Relaxed structures from a DFT study of the reaction Ti(NMe2)3* → Ti(NMe2)2* + NMe2* (further dissociation; following Ti(NMe2)4 → Ti(NMe2)3* + NMe2*; the grafted Ti is bonded to three Ir of the surface) on bare Ir(111)

They can include metastable forms and reference structures, such as a clean host or a free molecule. Learned potentials proposed many of the starting structures, and made any amorphous part.

A slab (C8H24Ir64N4Ti), relaxed in r2SCAN+rVV10 with the first 32 atoms held:
101
Lattice="10.8437 0 0 -5.4218 9.3909 0 0 0 25" pbc="T T F"
Ir 0 1.565 6
Ir 2.711 1.565 6
Ir 5.422 1.565 6
Ir 8.133 1.565 6
Ir -1.356 3.913 6
Ir 1.356 3.913 6
Ir 4.066 3.913 6
Ir 6.777 3.913 6
Ir -2.711 6.261 6
Ir 0 6.261 6
Ir 2.711 6.261 6
Ir 5.422 6.261 6
Ir -4.066 8.608 6
Ir -1.356 8.608 6
Ir 1.356 8.608 6
Ir 4.066 8.608 6
Ir 1.356 0.783 8.214
Ir 4.066 0.783 8.214
Ir 6.777 0.783 8.214
Ir 9.488 0.783 8.214
Ir 0 3.13 8.214
Ir 2.711 3.13 8.214
Ir 5.422 3.13 8.214
Ir 8.133 3.13 8.214
Ir -1.356 5.478 8.214
Ir 1.356 5.478 8.214
Ir 4.066 5.478 8.214
Ir 6.777 5.478 8.214
Ir -2.711 7.826 8.214
Ir 0 7.826 8.214
Ir 2.711 7.826 8.214
Ir 5.422 7.826 8.214
Ir 0.001 0.009 10.371
Ir 2.716 0.011 10.382
Ir 5.411 0 10.388
Ir 8.125 0 10.373
Ir -1.346 2.359 10.373
Ir 4.047 2.354 10.393
Ir 6.765 2.35 10.374
Ir -2.711 4.701 10.375
Ir 0.018 4.699 10.414
Ir 5.406 4.701 10.375
Ir 1.367 7.029 10.417
Ir 4.051 7.036 10.399
Ir 6.767 7.038 10.371
Ir -1.355 7.068 10.414
Ir 1.385 2.359 10.469
Ir 2.705 4.699 10.467
Ir 5.47 1.607 12.529
Ir -1.396 3.906 12.548
Ir 5.449 6.243 12.546
Ir -4.124 8.575 12.517
Ir 1.355 8.634 12.549
Ir 4.055 8.653 12.539
Ir -0.03 1.551 12.555
Ir 8.132 1.573 12.558
Ir 4.094 3.9 12.645
Ir 6.776 3.919 12.562
Ir -2.713 6.249 12.557
Ir -0.025 6.286 12.558
Ir 2.725 1.481 12.685
Ir 1.281 3.881 12.747
Ir -1.377 8.601 12.667
Ir 2.728 6.347 12.761
N 3.445 0.248 14.389
H 5.266 1.312 14.718
H -3.859 8.68 14.721
Ti 2.985 4.553 14.757
N 1.087 3.837 14.914
N 2.912 6.578 14.903
H -0.212 5.511 15.008
H 5.038 6.547 15.039
H 4.305 8.16 15.14
H 0.267 1.899 15.172
H 2.029 1.99 15.25
H 0.869 7.073 15.157
C 4.49 0.766 15.277
H -0.982 3.958 15.299
C -2.921 8.911 15.253
H 5.976 3.786 15.372
C 4.181 7.104 15.43
H 1.993 8.409 15.384
C 1.115 2.507 15.529
C -0.066 4.54 15.479
C 1.842 7.334 15.56
H -2.476 7.964 15.575
H -0.445 9.328 15.806
H 4.054 1.464 16.001
H 2.249 0.12 16.136
N 4.097 4.065 16.248
C 5.52 3.856 16.363
H 4.174 7.027 16.525
H 1.052 2.599 16.621
H 0.064 4.664 16.564
H 1.865 7.151 16.644
H 5.749 2.929 16.914
H 6.002 4.684 16.908
H 2.388 4.402 17.438
C 3.45 4.148 17.54
H 3.505 3.195 18.09
H 3.911 4.919 18.177

A slab (C8H24Ir64N4Ti), relaxed in r2SCAN+rVV10 with the first 32 atoms held:
101
Lattice="10.8437 0 0 -5.4218 9.3909 0 0 0 25" pbc="T T F"
Ir 0 1.565 6
Ir 2.711 1.565 6
Ir 5.422 1.565 6
Ir 8.133 1.565 6
Ir -1.355 3.913 6
Ir 1.355 3.913 6
Ir 4.066 3.913 6
Ir 6.777 3.913 6
Ir -2.711 6.261 6
Ir 0 6.261 6
Ir 2.711 6.261 6
Ir 5.422 6.261 6
Ir -4.066 8.608 6
Ir -1.355 8.608 6
Ir 1.355 8.608 6
Ir 4.066 8.608 6
Ir 1.355 0.783 8.213
Ir 4.066 0.783 8.213
Ir 6.777 0.783 8.213
Ir 9.488 0.783 8.213
Ir 0 3.13 8.213
Ir 2.711 3.13 8.213
Ir 5.422 3.13 8.213
Ir 8.133 3.13 8.213
Ir -1.356 5.478 8.213
Ir 1.355 5.478 8.213
Ir 4.066 5.478 8.213
Ir 6.777 5.478 8.213
Ir -2.711 7.826 8.213
Ir 0 7.826 8.213
Ir 2.711 7.826 8.213
Ir 5.422 7.826 8.213
Ir -0.008 0.026 10.411
Ir -1.349 2.348 10.389
Ir 6.781 2.347 10.374
Ir 1.346 2.359 10.38
Ir 4.061 2.354 10.369
Ir -2.705 4.699 10.373
Ir 0.013 4.703 10.393
Ir 5.405 4.706 10.372
Ir -1.343 7.049 10.375
Ir 4.046 7.047 10.414
Ir 6.772 7.049 10.375
Ir -2.706 9.385 10.371
Ir 0.01 9.384 10.398
Ir 2.695 9.376 10.416
Ir 2.676 4.706 10.468
Ir 1.358 7.047 10.465
Ir 2.77 1.533 12.518
Ir 5.433 1.608 12.538
Ir 8.13 1.592 12.549
Ir -1.403 3.955 12.529
Ir 5.463 6.253 12.547
Ir -1.382 8.59 12.545
Ir 4.096 3.899 12.554
Ir 6.776 3.922 12.557
Ir -0.027 6.25 12.642
Ir -2.71 6.268 12.562
Ir -4.063 8.598 12.556
Ir 4.09 8.635 12.558
Ir 0.023 1.558 12.667
Ir 1.342 3.829 12.686
Ir 2.785 6.23 12.746
Ir 1.339 8.693 12.763
N 0.62 2.596 14.388
H 2.499 1.632 14.721
H -1.199 3.664 14.714
Ti 1.079 6.903 14.757
N 2.979 6.189 14.912
N 1.156 8.929 14.904
H 4.297 7.848 15
H -0.97 8.914 15.038
H 5.197 1.13 15.141
H 8.625 0.011 15.162
H 3.774 4.241 15.176
C 1.563 1.871 15.253
C -0.427 3.113 15.274
H 2.014 4.355 15.259
H 5.047 6.287 15.307
C 5.313 0.074 15.431
H 7.516 1.362 15.373
H -1.934 6.085 15.371
C 2.936 4.861 15.533
C 4.138 6.883 15.477
C 7.653 0.287 15.559
H 1.115 0.927 15.583
H -0.918 2.283 15.797
H 0.006 3.808 16.004
H 1.818 2.474 16.133
N -0.056 6.419 16.228
C -1.475 6.194 16.357
H -0.103 9.389 16.526
H 7.624 0.114 16.645
H 3.004 4.958 16.625
H 4.005 7.017 16.561
H -1.688 5.284 16.941
H -1.966 7.033 16.875
H 1.661 6.813 17.389
C 0.602 6.547 17.511
H 0.569 5.608 18.086
H 0.138 7.329 18.13

A slab (C8H24Ir64N4Ti), relaxed in r2SCAN+rVV10 with the first 32 atoms held:
101
Lattice="10.8437 0 0 -5.4218 9.3909 0 0 0 25" pbc="T T F"
Ir 0 1.565 6
Ir 2.711 1.565 6
Ir 5.422 1.565 6
Ir 8.133 1.565 6
Ir -1.355 3.913 6
Ir 1.355 3.913 6
Ir 4.066 3.913 6
Ir 6.777 3.913 6
Ir -2.711 6.261 6
Ir 0 6.261 6
Ir 2.711 6.261 6
Ir 5.422 6.261 6
Ir -4.066 8.608 6
Ir -1.355 8.608 6
Ir 1.355 8.608 6
Ir 4.066 8.608 6
Ir 1.355 0.783 8.213
Ir 4.066 0.783 8.213
Ir 6.777 0.783 8.213
Ir 9.488 0.783 8.213
Ir 0 3.13 8.213
Ir 2.711 3.13 8.213
Ir 5.422 3.13 8.213
Ir 8.133 3.13 8.213
Ir -1.356 5.478 8.213
Ir 1.355 5.478 8.213
Ir 4.066 5.478 8.213
Ir 6.777 5.478 8.213
Ir -2.711 7.826 8.213
Ir 0 7.826 8.213
Ir 2.711 7.826 8.213
Ir 5.422 7.826 8.213
Ir -0.006 0.028 10.414
Ir -1.35 2.346 10.379
Ir 4.089 2.342 10.41
Ir 6.776 2.344 10.379
Ir 1.36 2.36 10.379
Ir -2.706 4.694 10.369
Ir 0.021 4.698 10.38
Ir 5.406 4.701 10.372
Ir -1.345 7.048 10.365
Ir 4.049 7.048 10.411
Ir 6.772 7.047 10.371
Ir -2.705 9.388 10.371
Ir 0.005 9.387 10.392
Ir 2.7 9.38 10.393
Ir 2.682 4.705 10.478
Ir 1.361 7.069 10.481
Ir 2.761 1.529 12.52
Ir 8.171 1.573 12.52
Ir -1.406 3.938 12.521
Ir -1.407 8.56 12.536
Ir 4.106 3.889 12.56
Ir 6.776 3.932 12.554
Ir -0.053 6.212 12.621
Ir -2.721 6.254 12.558
Ir 5.459 6.252 12.552
Ir -4.073 8.592 12.556
Ir 4.087 8.632 12.559
Ir 0.031 1.563 12.672
Ir 5.447 1.569 12.657
Ir 1.352 3.833 12.71
Ir 2.792 6.246 12.73
Ir 1.297 8.659 12.895
N 6.049 0.645 14.441
N 0.618 2.631 14.395
Ti 1.012 6.805 14.65
H 7.993 1.502 14.676
H 2.46 1.618 14.724
H -1.201 3.708 14.713
N 2.952 6.273 14.903
H -1.271 9.17 14.869
H 3.708 8.246 15.064
H 2.474 4.253 15.186
C 7.087 1.28 15.262
C 1.549 1.905 15.269
C -0.412 3.187 15.278
H 4.201 4.61 15.296
H 4.915 6.969 15.282
C 4.943 0.348 15.368
H -1.882 6.476 15.407
C 3.195 4.981 15.545
C 3.873 7.251 15.489
H 1.076 0.989 15.639
H 4.524 1.296 15.723
H 6.712 2.223 15.677
H -0.883 2.381 15.857
H 0.037 3.917 15.964
H 7.379 0.604 16.077
H 1.842 2.529 16.123
H -0.112 9.16 16.221
N 0.011 6.682 16.296
C -1.427 6.547 16.398
H 3.117 5.084 16.637
H 3.733 7.29 16.579
H -1.872 7.411 16.919
H -1.703 5.646 16.968
H 1.716 6.885 17.513
C 0.633 6.758 17.598
H 0.448 5.849 18.192
H 0.243 7.607 18.183

A slab (C8H24Ir64N4Ti), relaxed in r2SCAN+rVV10 with the first 32 atoms held:
101
Lattice="10.8437 0 0 -5.4218 9.3909 0 0 0 25" pbc="T T F"
Ir 0 1.565 6
Ir 2.711 1.565 6
Ir 5.422 1.565 6
Ir 8.133 1.565 6
Ir -1.355 3.913 6
Ir 1.355 3.913 6
Ir 4.066 3.913 6
Ir 6.777 3.913 6
Ir -2.711 6.261 6
Ir 0 6.261 6
Ir 2.711 6.261 6
Ir 5.422 6.261 6
Ir -4.066 8.608 6
Ir -1.355 8.608 6
Ir 1.355 8.608 6
Ir 4.066 8.608 6
Ir 1.355 0.783 8.213
Ir 4.066 0.783 8.213
Ir 6.777 0.783 8.213
Ir 9.488 0.783 8.213
Ir 0 3.13 8.213
Ir 2.711 3.13 8.213
Ir 5.422 3.13 8.213
Ir 8.133 3.13 8.213
Ir -1.356 5.478 8.213
Ir 1.355 5.478 8.213
Ir 4.066 5.478 8.213
Ir 6.777 5.478 8.213
Ir -2.711 7.826 8.213
Ir 0 7.826 8.213
Ir 2.711 7.826 8.213
Ir 5.422 7.826 8.213
Ir -0.011 0.027 10.411
Ir 6.779 2.347 10.37
Ir -1.348 2.351 10.39
Ir 1.345 2.362 10.381
Ir 4.06 2.357 10.363
Ir -2.709 4.698 10.371
Ir 0.012 4.705 10.395
Ir 5.406 4.709 10.373
Ir -1.357 7.045 10.372
Ir 6.744 7.034 10.417
Ir 4.058 7.054 10.397
Ir -2.713 9.377 10.366
Ir 0.01 9.372 10.394
Ir 2.692 9.374 10.409
Ir 2.675 4.71 10.453
Ir 1.372 7.032 10.483
Ir 2.762 1.522 12.513
Ir 5.43 1.594 12.536
Ir 8.12 1.59 12.55
Ir -1.41 3.947 12.531
Ir 4.064 3.85 12.518
Ir -1.39 8.591 12.536
Ir 4.075 8.674 12.545
Ir 6.78 3.907 12.552
Ir -2.727 6.258 12.567
Ir 5.433 6.252 12.65
Ir -4.061 8.604 12.555
Ir 0.037 1.567 12.682
Ir 1.338 3.849 12.713
Ir -0.053 6.244 12.658
Ir 1.327 8.683 12.729
Ir 2.809 6.258 12.877
N 0.656 2.647 14.379
N 4.313 6.139 14.428
H 2.527 1.653 14.684
H -1.17 3.695 14.732
H 4.141 4.013 14.654
Ti 1.101 6.761 14.667
H 4.607 8.194 14.825
N 1.139 8.8 14.874
H -0.981 8.603 15.036
H 8.557 0.047 15.136
H 5.051 0.866 15.172
C 4.362 4.919 15.243
C 1.67 2.047 15.254
C -0.392 3.138 15.278
H 7.339 1.284 15.425
C 4.533 7.247 15.363
C -0.158 9.21 15.433
C 7.572 0.218 15.557
H 5.362 4.801 15.675
H -1.415 6.241 15.716
H 1.233 1.212 15.815
H -0.874 2.291 15.781
H 5.481 7.087 15.891
H 2.045 2.805 15.953
H 0.054 3.814 16.011
H 3.611 4.973 16.043
H 3.721 7.302 16.102
N 0.567 6.161 16.435
H -0.129 9.103 16.525
H 2.152 9.379 16.632
C -0.868 6.128 16.66
H -1.189 5.175 17.107
H -1.186 6.931 17.342
H 2.373 6.069 17.502
C 1.298 5.958 17.66
H 1.126 4.952 18.078
H 0.999 6.681 18.436

A slab (C8H24Ir64N4Ti), relaxed in r2SCAN+rVV10 with the first 32 atoms held:
101
Lattice="10.8437 0 0 -5.4218 9.3909 0 0 0 25" pbc="T T F"
Ir 0 1.565 6
Ir 2.711 1.565 6
Ir 5.422 1.565 6
Ir 8.133 1.565 6
Ir -1.355 3.913 6
Ir 1.355 3.913 6
Ir 4.066 3.913 6
Ir 6.777 3.913 6
Ir -2.711 6.261 6
Ir 0 6.261 6
Ir 2.711 6.261 6
Ir 5.422 6.261 6
Ir -4.066 8.608 6
Ir -1.355 8.608 6
Ir 1.355 8.608 6
Ir 4.066 8.608 6
Ir 1.355 0.783 8.213
Ir 4.066 0.783 8.213
Ir 6.777 0.783 8.213
Ir 9.488 0.783 8.213
Ir 0 3.13 8.213
Ir 2.711 3.13 8.213
Ir 5.422 3.13 8.213
Ir 8.133 3.13 8.213
Ir -1.356 5.478 8.213
Ir 1.355 5.478 8.213
Ir 4.066 5.478 8.213
Ir 6.777 5.478 8.213
Ir -2.711 7.826 8.213
Ir 0 7.826 8.213
Ir 2.711 7.826 8.213
Ir 5.422 7.826 8.213
Ir -0.001 0.024 10.42
Ir 2.7 0.005 10.352
Ir -1.347 2.347 10.386
Ir 6.78 2.342 10.374
Ir 1.353 2.357 10.387
Ir 4.06 2.354 10.365
Ir -2.705 4.704 10.374
Ir 0.003 4.688 10.373
Ir 5.406 4.704 10.373
Ir -1.339 7.047 10.388
Ir 4.049 7.051 10.407
Ir 6.772 7.05 10.378
Ir -0.005 9.374 10.405
Ir 2.692 9.377 10.42
Ir 2.673 4.727 10.488
Ir 1.367 7.045 10.479
Ir 2.775 1.524 12.519
Ir 5.438 1.6 12.541
Ir 4.101 3.885 12.547
Ir -1.401 3.95 12.522
Ir 5.457 6.263 12.54
Ir 8.141 1.59 12.555
Ir 6.776 3.919 12.554
Ir 0.005 6.225 12.642
Ir -2.723 6.264 12.572
Ir -4.056 8.608 12.557
Ir -1.384 8.611 12.628
Ir 4.086 8.645 12.562
Ir 0.029 1.564 12.679
Ir 1.337 3.845 12.679
Ir 1.383 8.682 12.736
Ir 2.753 6.199 12.779
N 0.63 2.666 14.384
Ti -0.377 7.577 14.645
H 2.492 1.674 14.706
H -1.18 3.758 14.703
N 3.018 6.086 14.734
H 5.071 6.574 14.807
N 1.188 8.847 14.928
H 6.017 1.509 15.04
H 4.691 0.376 15.203
H 1.019 5.651 15.189
H -3.068 6 15.167
H 3.166 8.208 15.21
C 1.589 1.977 15.257
C -0.434 3.169 15.26
H 4.67 4.963 15.444
C 4.314 6.003 15.369
C 5.753 0.527 15.467
H 8.312 0.545 15.496
C 2.47 8.93 15.622
H 1.132 1.072 15.675
H -0.956 2.329 15.733
C 2.007 5.657 15.661
H -0.013 3.817 16.037
H 2.193 4.631 16.014
H 1.902 2.639 16.073
N -1.412 6.88 16.1
C -2.66 6.159 16.17
H 4.263 6.423 16.386
H 5.846 0.562 16.559
H -2.526 5.174 16.643
H 2.007 6.304 16.553
H 2.333 8.741 16.698
H -3.407 6.712 16.76
H 0.123 7.637 17.331
C -0.827 7.093 17.406
H -0.617 6.141 17.918
H -1.49 7.681 18.059

A slab (C8H24Ir64N4Ti), relaxed in r2SCAN+rVV10 with the first 32 atoms held:
101
Lattice="10.8437 0 0 -5.4218 9.3909 0 0 0 25" pbc="T T F"
Ir 0 1.565 6
Ir 2.711 1.565 6
Ir 5.422 1.565 6
Ir 8.133 1.565 6
Ir -1.356 3.913 6
Ir 1.356 3.913 6
Ir 4.066 3.913 6
Ir 6.777 3.913 6
Ir -2.711 6.261 6
Ir 0 6.261 6
Ir 2.711 6.261 6
Ir 5.422 6.261 6
Ir -4.066 8.608 6
Ir -1.356 8.608 6
Ir 1.356 8.608 6
Ir 4.066 8.608 6
Ir 1.356 0.783 8.214
Ir 4.066 0.783 8.214
Ir 6.777 0.783 8.214
Ir 9.488 0.783 8.214
Ir 0 3.13 8.214
Ir 2.711 3.13 8.214
Ir 5.422 3.13 8.214
Ir 8.133 3.13 8.214
Ir -1.356 5.478 8.214
Ir 1.356 5.478 8.214
Ir 4.066 5.478 8.214
Ir 6.777 5.478 8.214
Ir -2.711 7.826 8.214
Ir 0 7.826 8.214
Ir 2.711 7.826 8.214
Ir 5.422 7.826 8.214
Ir -0.007 0.029 10.415
Ir -1.35 2.346 10.38
Ir 4.089 2.343 10.41
Ir 6.776 2.343 10.38
Ir 1.361 2.36 10.38
Ir -2.707 4.695 10.369
Ir 0.022 4.698 10.38
Ir 5.407 4.702 10.372
Ir -1.346 7.048 10.364
Ir 4.05 7.048 10.412
Ir 6.773 7.048 10.371
Ir -2.704 9.388 10.372
Ir 0.005 9.387 10.392
Ir 2.7 9.38 10.394
Ir 2.682 4.705 10.479
Ir 1.362 7.07 10.48
Ir 2.761 1.529 12.522
Ir 8.171 1.571 12.521
Ir -1.406 3.937 12.521
Ir -1.406 8.56 12.537
Ir 4.107 3.889 12.559
Ir 6.776 3.93 12.555
Ir -0.053 6.213 12.618
Ir -2.721 6.253 12.559
Ir 5.462 6.252 12.552
Ir -4.072 8.593 12.557
Ir 4.089 8.631 12.559
Ir 0.031 1.564 12.673
Ir 5.446 1.568 12.66
Ir 1.352 3.835 12.717
Ir 2.795 6.245 12.732
Ir 1.298 8.656 12.896
N 6.049 0.64 14.442
N 0.618 2.634 14.395
Ti 1.02 6.786 14.649
H 7.988 1.503 14.681
H 2.467 1.636 14.73
H -1.207 3.702 14.712
N 2.961 6.264 14.907
H -1.272 9.163 14.863
H 3.639 8.264 15.086
H 2.594 4.215 15.151
C 7.082 1.278 15.266
C 1.551 1.913 15.272
C -0.414 3.188 15.278
H 4.293 4.673 15.317
H 4.898 7.036 15.281
C 4.944 0.333 15.368
H -1.858 6.519 15.399
C 3.26 4.979 15.54
C 3.848 7.273 15.499
H 1.083 0.993 15.637
H 4.527 1.276 15.738
H 6.703 2.219 15.681
H -0.879 2.382 15.86
H 0.032 3.924 15.959
H 7.374 0.603 16.082
H 1.833 2.538 16.129
H -0.109 9.131 16.211
N 0.035 6.657 16.306
C -1.407 6.55 16.395
H 3.145 5.061 16.63
H 3.713 7.293 16.59
H -1.706 5.638 16.934
H -1.837 7.407 16.939
H 1.735 6.775 17.541
C 0.648 6.678 17.614
H 0.431 5.757 18.179
H 0.278 7.52 18.221
